Relaxed structures: amorphous Ta52Ti21Nb7Te20 oxide

A learned potential made each cell by melting and quenching, and DFT then relaxed it at 0 K.

A cell of the glass, with its volume free (Nb2O69Ta16Te6Ti6), relaxed in r2SCAN+rVV10:
99
Lattice="11.0401 0 0 0 11.0401 0 0 0 11.0401" pbc="T T T"
O 5.789 5.93 0.083
O 8.926 3.044 0.237
Ta 1.173 1.175 0.297
O 7.776 7.95 0.282
Ti 2.667 3.837 0.456
O 0.959 3.064 0.629
O 1.129 7.069 0.6
O 2.448 10.867 0.56
O 6.636 1.598 0.849
Ta 8.557 1.132 0.868
O 10.492 0.58 1.116
Ta 10.357 7.346 1.15
O 5.683 8.871 1.133
O 7.97 10.508 1.646
O 4.115 6.683 1.74
O 3.84 3.058 1.785
O 10.201 5.559 1.898
Ta 5.675 5.591 2.019
Ti 7.323 8.828 1.963
O 2.193 4.866 2.114
Ta 2.323 7.046 2.112
O 4.559 0.289 2.232
Ta 5.441 1.961 2.276
O 2.892 8.868 2.346
O 1.429 1.083 2.434
O 6.342 3.785 2.434
Ti 2.9 10.643 2.389
O 9.145 8.17 2.554
O 9.132 1.88 2.671
O 0.48 8.023 2.65
O 6.744 6.855 2.777
Ta 10.723 1.005 3.256
Ti 3.194 4.025 3.49
Te 10.35 4.653 3.543
O 4.576 5.113 3.634
O 8.492 4.52 3.671
O 6.527 1.543 3.753
O 6.608 9.16 3.905
O 10.232 10.379 3.938
O 2.206 6.586 3.957
O 3.996 2.319 4.162
Ta 10.423 8.473 4.201
Ti 7.415 3.128 4.33
O 2.645 10.97 4.282
O 10.379 6.375 4.383
O 0.039 1.92 4.834
O 1.99 3.895 4.892
Te 6.023 7.692 5.004
O 4.207 8.096 4.969
O 8.563 2.147 5.282
O 0.919 8.469 5.257
Ta 3.473 1.044 5.501
O 5.126 0.213 5.737
O 10.075 4.403 5.729
Ta 2.49 7.28 5.72
O 9.206 8.011 5.663
Te 6.928 10.678 5.689
O 6.516 3.763 5.775
O 3.434 5.74 6.258
Nb 9.717 6.262 6.379
O 6.402 8.99 6.429
Ta 10.053 2.563 6.508
O 0.981 6.044 6.571
Ta 2.059 4.39 6.729
O 8.004 5.705 6.719
O 2.403 0.085 6.931
O 3.276 2.562 6.853
O 10.021 0.731 7.25
O 2.825 8.399 7.297
O 0.599 3.26 7.4
O 7.13 0.286 7.496
Ta 6.907 4.224 7.624
O 8.695 3.125 7.722
O 5.488 5.287 8.188
O 9.945 6.688 8.217
O 0.479 9.512 8.181
O 5.856 2.672 8.3
Te 2.329 9.877 8.318
O 3.03 4.413 8.438
O 8.889 9.272 8.474
Nb 10.063 10.722 8.743
O 4.404 0.692 8.76
Ta 3.903 2.663 8.809
O 7.081 7.381 9.033
Te 6.251 0.538 9.178
O 7.775 4.71 9.403
Ta 8.869 7.655 9.503
O 5.92 9.737 9.532
O 0.423 0.593 9.704
Ti 4.342 5.562 9.711
O 4.271 7.418 9.708
Te 9.487 4.246 9.96
O 8.815 0.48 10.102
O 2.594 2.136 10.121
O 4.523 3.682 10.343
Ta 5.895 8.052 10.447
O 2.754 5.41 10.687
O 9.519 6.073 10.705
O 10.117 8.589 10.73

A cell of the glass, with its volume free (Nb2O71Ta16Te6Ti7), relaxed in r2SCAN+rVV10:
102
Lattice="11.1388 0 0 0 11.1388 0 0 0 11.1388" pbc="T T T"
O 9.684 9.25 0.036
O 10.696 1.056 0.439
O 5.737 1.481 0.441
O 2.6 0.611 0.513
O 3.832 6.468 0.52
O 9.402 6.619 0.49
O 5.051 8.616 0.494
Nb 10.977 3.047 0.59
Ti 3.018 2.782 1.001
O 7.945 4.17 1.057
O 7.629 10.497 1.189
Ta 0.932 0.078 1.432
Te 7.219 1.202 1.523
Ta 10.343 7.918 1.541
Te 3.612 8.136 1.657
O 0.525 9.385 1.654
O 1.267 2.266 1.968
O 2.688 4.363 1.988
O 10.226 3.313 2.231
O 3.926 1.971 2.327
O 5.675 4.469 2.449
Ti 7.44 4.756 2.734
O 0.038 6.613 2.729
O 9.101 8.514 2.737
O 4.504 9.52 2.766
O 6.142 0.649 2.956
O 2.258 10.903 2.99
Ta 4.199 0.263 3.11
O 11.071 0.496 3.102
Nb 4.021 4.989 3.1
O 4.002 6.937 3.122
O 7.517 6.464 3.276
Ta 0.337 2.66 3.805
O 7.806 3.659 4.098
O 0.667 4.409 4.239
Te 8.992 0.385 4.252
Ta 7.852 8.091 4.303
O 0.739 8.528 4.315
Te 0.967 6.489 4.439
Ti 0.849 10.286 4.419
O 7.846 9.97 4.512
O 3.818 4.105 4.629
O 9.915 2.283 4.816
O 4.2 0.734 4.863
O 1.541 1.715 4.978
O 6.233 8.109 5.302
O 10.317 10.677 5.301
O 7.815 1.139 5.564
O 8.935 7.596 5.669
O 2.088 10.283 5.749
Ta 8.019 3.072 5.943
O 10.982 6.395 5.896
O 5.171 5.784 5.974
Ti 2.831 1.093 6.187
O 6.278 3.383 6.405
O 8.982 4.652 6.508
Ti 4.458 4.161 6.62
Te 6.035 10.753 6.621
O 2.562 5.184 6.719
O 3.786 8.109 6.752
O 3.469 2.565 6.88
Ta 5.675 7.246 6.947
O 4.203 10.883 7.068
Ta 9.367 6.367 7.189
O 7.446 6.701 7.419
Ta 2.788 9.475 7.463
O 8.917 2.268 7.633
O 6.115 9.204 7.771
O 2.091 0.357 7.89
O 6.413 0.905 7.902
O 1.068 8.886 8.059
Te 1.611 4.551 8.168
O 0.042 5.642 8.295
O 4.625 4.539 8.377
O 9.855 7.734 8.628
O 5.013 7.137 8.907
O 0.262 1.601 8.958
Ta 9.557 1.5 9.146
O 9.544 10.538 9.052
O 8.887 5.417 9.222
O 3.585 9.47 9.241
O 3.94 1.409 9.512
O 6.729 3.058 9.543
O 2.459 5.604 9.485
Ta 10.966 9.098 9.478
Ta 2.026 0.965 9.721
Ti 5.75 1.397 9.651
Ta 5.347 8.856 9.784
O 6.07 10.641 10.012
Ta 4.328 5.398 10.139
O 7.276 8.462 10.057
Ti 10.46 6.165 10.156
O 8.026 0.93 10.29
Ta 7.687 4.415 10.338
O 1.011 10.482 10.283
O 9.484 3.029 10.375
O 6.258 5.566 10.535
Ta 8.085 10.088 10.498
O 1.688 2.704 10.656
O 0.403 7.665 10.664
O 4.147 3.759 11.035
O 0.127 4.807 11.035

A cell of the glass, with its volume free (Nb2O69Ta16Te6Ti6), relaxed in r2SCAN+rVV10:
99
Lattice="11.0242 0 0 0 11.0242 0 0 0 11.0242" pbc="T T T"
Ta 6.521 1.959 0.12
O 9.767 2.828 0.183
O 9.963 10.107 0.251
Ti 10.074 1.031 0.567
Ta 10.689 8.274 0.571
O 3.988 9.308 0.598
O 5.711 0.142 0.879
O 4.992 2.766 0.865
O 6.316 5.442 0.866
O 1.328 9.174 0.872
Ti 9.046 4.173 1.078
O 10.91 4.84 1.325
O 4.067 6.646 1.418
O 6.511 8.586 1.428
O 2.372 3.647 1.541
O 2.913 0.919 1.746
O 7.625 2.769 1.73
Ta 2.72 10.114 1.879
Ta 6.112 6.859 2.109
O 10.422 0.869 2.236
O 10.266 7.369 2.154
O 1.765 6.486 2.342
Ta 3.815 2.592 2.424
Ta 6.055 10.073 2.575
O 7.396 0.341 2.87
O 9.155 4.74 2.992
Te 10.918 5.752 3.049
O 4.274 10.041 3.12
O 7.594 6.696 3.161
O 5.383 1.911 3.341
O 4.307 4.364 3.311
Ta 3.227 6.087 3.436
O 1.8 9.562 3.462
Ta 7.346 2.114 3.587
O 4.945 7.002 3.599
O 9.49 9.768 3.814
O 2.786 2.231 4.009
O 6.859 4.044 4.037
O 6.764 9.117 4.06
Te 10.438 0.383 4.24
O 9.156 1.802 4.204
O 2.219 4.899 4.634
O 9.657 6.801 4.578
Nb 8.427 8.318 4.658
Nb 8.186 5.333 4.825
O 2.572 7.297 4.898
Ti 5.194 4.108 5.211
Ti 2.295 9.266 5.223
O 6.937 1.651 5.516
O 2.223 0.099 5.626
O 7.375 6.744 5.656
Ta 2.488 1.909 5.828
O 9.434 4.358 5.776
O 4.42 5.536 5.806
O 0.822 2.713 6.004
O 4.04 9.209 6.026
O 10.092 0.063 6.145
O 4.311 2.832 6.213
O 0.802 8.894 6.181
Ta 2.332 5.801 6.338
O 8.713 8.97 6.297
O 6.767 4.182 6.495
O 0.585 5.414 6.724
Te 7.152 2.45 7.198
Ta 10.586 3.735 7.27
Ta 10.383 9.566 7.287
Te 4.703 8.109 7.374
O 8.995 2.543 7.47
O 2.75 4.387 7.623
O 3.083 7.151 7.609
O 2.901 1.575 7.777
O 10.071 7.829 8.158
Ti 3.797 3.24 8.431
O 0.629 10.562 8.439
O 0.448 2.533 8.52
O 8.979 10.341 8.549
O 10.074 4.923 8.658
O 4.16 9.304 8.722
O 7.586 6.273 8.793
O 5.224 4.252 8.928
Ta 1.522 1.023 9.157
Ti 9.47 6.528 9.29
O 5.502 1.2 9.633
O 6.472 9.589 9.773
O 2.75 2.792 9.944
O 5.069 6.727 9.911
O 3.009 0.143 10.028
Ta 6.567 5.265 9.968
O 7.201 3.375 10.108
Ta 8.278 9.88 10.141
Ta 4.758 10.49 10.196
O 2.699 5.306 10.421
O 0.119 6.948 10.425
O 8.865 8.084 10.602
Te 3.392 7.059 10.723
O 8.113 0.677 10.925
O 0.731 1.187 10.872
O 8.597 5.424 10.884
Te 1.473 3.928 10.95

A cell of the glass, with its volume free (Nb3O69Ta15Te6Ti6), relaxed in r2SCAN+rVV10:
99
Lattice="10.9802 0 0 0 10.9802 0 0 0 10.9802" pbc="T T T"
Ti 7.763 0.85 0.046
O 1.384 8.631 0.029
Ta 6.162 3.818 0.226
O 4.878 2.425 0.34
O 7.588 5.21 0.448
O 7.646 2.531 0.61
O 9.411 10.874 0.573
O 2.553 5.921 0.705
O 2.229 10.947 0.659
Ta 1.39 1.955 0.901
Nb 4.416 6.509 0.953
O 0.792 3.76 1.161
O 10.271 5.997 1.392
O 4.753 0.042 1.573
Te 6.854 8.635 1.563
O 7.306 0.103 1.731
O 4.969 4.679 1.727
O 8.62 8.022 1.83
O 3.491 8.127 1.811
Ta 1.944 9.133 1.809
Ta 1.192 5.454 1.941
O 5.95 7.022 2.046
O 0.346 1.037 2.248
O 2.81 2.278 2.217
O 1.062 7.463 2.424
O 10.863 9.423 2.448
Te 9.719 10.968 2.411
O 5.697 2.381 2.784
Ti 4.086 3.387 2.866
Ta 5.985 0.579 3.103
O 2.523 4.827 3.18
Ta 10.084 7.524 3.181
O 6.32 9.355 3.23
O 2.495 9.954 3.541
O 0.21 5.654 3.738
O 8.681 6.336 3.929
O 8.894 9.168 4.101
O 4.694 0.103 4.385
O 7.529 0.898 4.381
O 4.13 3.231 4.639
O 10.374 1.416 4.718
Te 1.305 1.413 4.842
Te 3.839 9.299 4.771
Ti 1.535 5.098 4.943
O 10.799 7.876 4.878
O 8.719 3.616 5.008
O 1.089 3.398 5.067
O 6.235 4.978 5.191
Nb 8.066 5.332 5.348
O 2.371 8.159 5.445
Te 7.558 9.447 5.369
O 3.304 5.544 5.531
Ta 8.72 1.778 5.677
O 0.789 10.536 5.809
Ta 4.601 4.389 6.146
O 7.721 7.76 6.247
Ta 0.772 8.77 6.261
O 8.699 10.734 6.437
O 2.212 1.71 6.473
O 3.63 10.165 6.497
O 0.993 5.968 6.681
O 7.249 2.344 6.826
O 8.833 5.66 7.041
O 9.866 2.002 7.236
O 4.66 2.677 7.176
O 10.04 8.592 7.363
O 5.426 5.37 7.569
O 6.161 10.94 7.575
O 2.94 4.181 7.759
O 5.19 8.37 7.882
Ti 4.619 10.063 8.023
Ta 8.666 7.332 8.104
O 1.59 8.672 8.069
Nb 6.105 1.803 8.193
Ta 2.655 2.166 8.224
Ti 9.217 10.319 8.304
Te 1.729 5.535 8.376
O 1.75 0.54 8.643
O 0.913 3.114 8.581
O 3.207 6.648 8.584
O 4.264 1.137 8.828
Ta 5.191 6.719 8.857
O 8.076 9.133 8.851
O 7.103 6.766 9.011
Ta 10.167 2.484 9.092
O 8.615 1.043 9.229
O 10.678 10.183 9.34
O 6.453 3.243 9.378
Ta 1.557 9.816 9.523
O 9.707 6.767 9.59
O 3.648 9.978 9.715
O 9.547 4.063 9.822
O 6.122 0.458 10.215
O 5.057 5.285 10.348
O 2.656 2.138 10.399
O 10.949 1.692 10.588
O 4.905 7.698 10.603
Ta 4.158 0.671 10.906
Ti 9.24 5.554 10.908

A cell of the glass, with its volume free (Nb2O71Ta16Te6Ti7), relaxed in r2SCAN+rVV10:
102
Lattice="11.1763 0 0 0 11.1763 0 0 0 11.1763" pbc="T T T"
O 3.051 4.935 0.296
O 7.053 1.373 0.514
O 9.814 6.55 0.597
O 4.046 7.533 0.556
Te 5.267 1.98 0.728
Ti 8.104 5.977 0.784
O 7.427 9.948 0.846
O 0.394 2.991 0.9
Te 10.517 1.439 1.032
Ta 6.129 8.654 1.137
O 1.312 6.702 1.219
O 0.371 9.019 1.337
Ta 3.059 6.221 1.631
O 4.676 9.843 1.613
O 2.874 2.763 1.675
O 6.573 6.908 1.929
O 0.439 0.492 2.262
O 8.421 5.001 2.337
O 5.724 2.736 2.409
O 9.627 2.277 2.646
O 4.623 5.27 2.627
Ta 0.363 9.776 3
O 3.958 7.675 3.124
O 9.606 9.909 3.107
O 2.164 5.093 3.159
Te 2.156 3.211 3.316
O 6.438 9.065 3.252
O 2.345 10.055 3.282
Ti 5.477 6.486 3.475
Ta 4.104 9.655 3.473
O 8.805 7.395 3.735
O 4.798 0.31 3.838
O 0.564 8.036 3.869
O 7.367 1.487 4.087
Ta 8.859 5.413 4.114
Ta 8.156 9.097 4.084
Ta 5.487 1.958 4.173
O 3.76 2.921 4.27
O 10.774 5.519 4.253
Te 9.181 1.826 4.425
O 6.893 5.697 4.526
O 8.738 3.604 4.834
O 0.335 10.484 5.138
Te 0.8 6.645 5.186
O 8.513 10.669 5.248
O 5.09 6.884 5.419
O 4.307 9.311 5.36
O 7.59 8.548 5.877
O 5.59 2.408 6.046
O 8.754 6.021 6.057
Ta 6.936 6.66 6.349
O 10.739 7.767 6.294
O 2.033 8.474 6.442
O 2.357 3.864 6.522
Te 4.238 4.55 6.645
Ta 3.937 8.019 6.726
Ta 0.416 9.53 6.671
O 6.181 0.071 6.953
O 10.429 2.981 7.012
O 0.227 5.468 6.973
Nb 7.952 10.595 7.062
O 3.462 6.189 7.309
O 8.562 1.116 7.399
O 6.232 5.221 7.365
O 5.758 7.923 7.527
O 9.9 9.937 7.638
Ta 0.883 3.727 7.701
Ti 9.906 6.355 7.825
Ta 5.464 1.612 7.91
O 3.726 0.876 8.047
O 1.276 1.879 8.074
O 8.094 7.153 8.146
Nb 8.975 2.935 8.327
O 4.484 3.551 8.262
O 1.107 10.39 8.289
O 9.206 4.818 8.414
O 3.692 8.866 8.439
O 6.964 2.938 8.571
O 7.439 9.708 8.831
Ta 2.181 0.7 9.212
O 10.777 6.927 9.282
Ta 6.747 7.888 9.255
Ti 10.486 10.574 9.449
O 5.902 0.718 9.535
O 1.206 4.207 9.495
Ti 6.142 4.541 9.518
O 5.627 6.289 9.614
O 9.829 2.586 9.791
O 8.948 0.237 10
O 1.803 8.029 10.233
O 2.76 2.139 10.335
Ta 3.47 8.846 10.288
O 0.485 0.509 10.419
O 5.523 9.084 10.408
O 10.279 9.151 10.407
O 3.025 10.605 10.528
Ti 7.288 11.072 10.51
O 7.602 4.877 10.636
O 5.342 3.54 10.876
O 7.487 7.603 11.004
Ti 1.931 3.522 11.092
Ta 0.079 7.602 11.093

A cell of the glass, with its volume free (Nb2O69Ta16Te6Ti6), relaxed in r2SCAN+rVV10:
99
Lattice="11.2149 0 0 0 11.2149 0 0 0 11.2149" pbc="T T T"
Ta 4.413 3.515 0.238
O 4.714 5.593 0.215
Ta 6.782 5.54 0.268
Ti 1.69 5.493 0.377
O 0.115 0.001 0.607
O 6.585 7.459 0.609
Te 1.507 1.352 0.747
Ta 10.903 9.249 0.844
O 1.508 8.932 0.993
O 4.195 8.903 1.063
O 2.879 4.275 1.396
O 4.793 2.348 1.641
O 9.597 3.644 1.733
Ta 5.988 9.268 1.675
O 1.339 6.188 1.92
O 2.513 0.234 2.019
O 6.976 4.933 1.97
O 5.831 11.104 2.033
O 0.999 2.186 2.402
O 10.116 9.229 2.499
O 7.588 8.917 2.765
Ti 5.414 1.338 3.065
Te 3.071 5.504 3.104
O 8.445 0.262 3.206
O 4.787 4.455 3.439
O 5.157 8.707 3.373
Te 10.257 4.006 3.467
Ta 2.004 1.01 3.719
O 6.848 2.461 3.718
Ta 6.59 4.535 3.933
Ta 8.815 9.773 3.903
O 0.474 11.005 3.905
O 3.822 1.586 4.056
O 8.626 4.597 4.139
O 6.746 6.472 4.08
O 9.906 2.291 4.212
O 2.023 4.587 4.217
O 5.775 0.101 4.606
Ti 8.322 1.507 4.615
Ta 5.952 7.92 4.883
O 2.728 10.631 4.867
O 10.248 8.973 5.031
O 1.374 2.126 5.211
O 4.189 7.022 5.204
Ta 0.707 9.746 5.293
O 7.53 9.061 5.426
O 1.649 8.078 5.607
O 8.826 11.134 5.584
O 6.216 4.474 5.797
Te 4.416 11.193 5.883
O 4.795 9.291 6.077
O 7.903 2.29 6.338
O 10.788 4.111 6.303
Ta 3.258 7.984 6.545
O 6.184 7.042 6.742
O 0.583 10.707 6.828
Te 0.637 2.602 6.86
O 6.439 0.207 7.204
Ta 8.076 10.129 7.157
O 2.068 3.702 7.419
Ti 6.315 5.417 7.354
O 5.049 2.307 7.456
O 2.871 9.609 7.589
Ti 9.843 4.892 7.745
O 8.073 5.026 7.69
O 9.495 9.152 7.798
Te 7.052 1.834 7.943
O 3.129 6.764 7.928
O 2.509 1.25 8.158
O 4.692 4.707 8.239
O 6.785 9.174 8.188
O 10.609 6.481 8.327
Ta 3.581 2.933 8.438
O 8.587 0.41 8.466
Ta 1.674 10.688 8.607
O 10.126 3.666 8.966
O 0.084 0.601 9.064
O 0.57 9.15 9.233
Nb 10.173 8.015 9.272
O 6.124 6.307 9.435
Ta 4.086 6.15 9.539
O 8.347 7.74 9.689
O 4.508 8.128 9.785
Ta 6.52 8.346 9.855
O 3.023 4.415 9.99
O 4.055 2.172 10.135
Nb 9.903 0.646 10.243
O 2.662 10.465 10.228
O 8.685 2.065 10.614
O 2.493 6.924 10.605
O 9.561 10.034 10.727
O 6.175 3.749 10.84
O 8.513 5.126 10.791
Ta 9.784 3.716 10.994
O 0.138 4.788 11.043
O 6.523 9.807 11.019
O 11.066 2.173 11.077
O 10.562 7.633 11.143
Ti 2.961 8.8 11.054
